Relaxed surfaces of ScSe5 (Cmcm)

Miller indices refer to the conventional cell with roughly a = 3.5 Å, b = 13.8 Å, c = 12.1 Å. A slab's termination, or an adsorbate's site, needn't be the most stable one. Unless it was free, the lattice is the bulk crystal's, which may come from another functional.

A (010) slab (4 Sc and 20 Se atoms), relaxed in LDA:
24
Lattice="3.4532 0 0 0 11.992 0 0 0 27.3245" pbc="T T F"
Se 0 7.835 7.437
Se 0 10.153 7.437
Se 1.727 2.998 9.14
Sc 1.727 8.994 9.168
Se 0 0.784 9.68
Se 0 5.212 9.68
Se 1.727 6.773 10.679
Se 1.727 11.215 10.679
Sc 0 2.998 11.192
Se 0 8.994 11.223
Se 1.727 1.838 12.931
Se 1.727 4.158 12.931
Se 1.727 7.834 14.393
Se 1.727 10.154 14.393
Se 0 2.998 16.102
Sc 0 8.994 16.133
Se 1.727 0.777 16.646
Se 1.727 5.219 16.646
Se 0 6.78 17.644
Se 0 11.208 17.644
Sc 1.727 2.998 18.157
Se 1.727 8.994 18.184
Se 0 1.839 19.888
Se 0 4.157 19.888

A (021) slab (4 Sc and 20 Se atoms), relaxed in LDA:
24
Lattice="3.4532 0 0 1.7266 13.8622 0 0 0 27.0408" pbc="T T F"
Se 1.727 12.737 7.794
Se 3.453 10.917 8.247
Se 1.727 5.292 8.916
Se 1.727 9.138 9.497
Se 1.727 3.431 10.326
Sc 1.727 11.744 10.251
Sc 3.453 5.381 10.958
Se 3.453 8.052 11.169
Se 3.453 13.525 11.184
Se 3.453 11.434 12.264
Se 1.727 6.64 12.659
Se 1.727 2.594 13.549
Se 3.453 4.473 13.492
Se 3.453 0.427 14.382
Se 3.453 9.495 14.776
Se 3.453 7.404 15.856
Se 3.453 12.877 15.871
Sc 1.727 1.686 16.083
Se 3.453 3.636 16.715
Sc 1.727 9.184 16.79
Se 1.727 11.791 17.544
Se 3.453 1.775 18.125
Se 3.453 10.012 18.794
Se 1.727 8.192 19.247
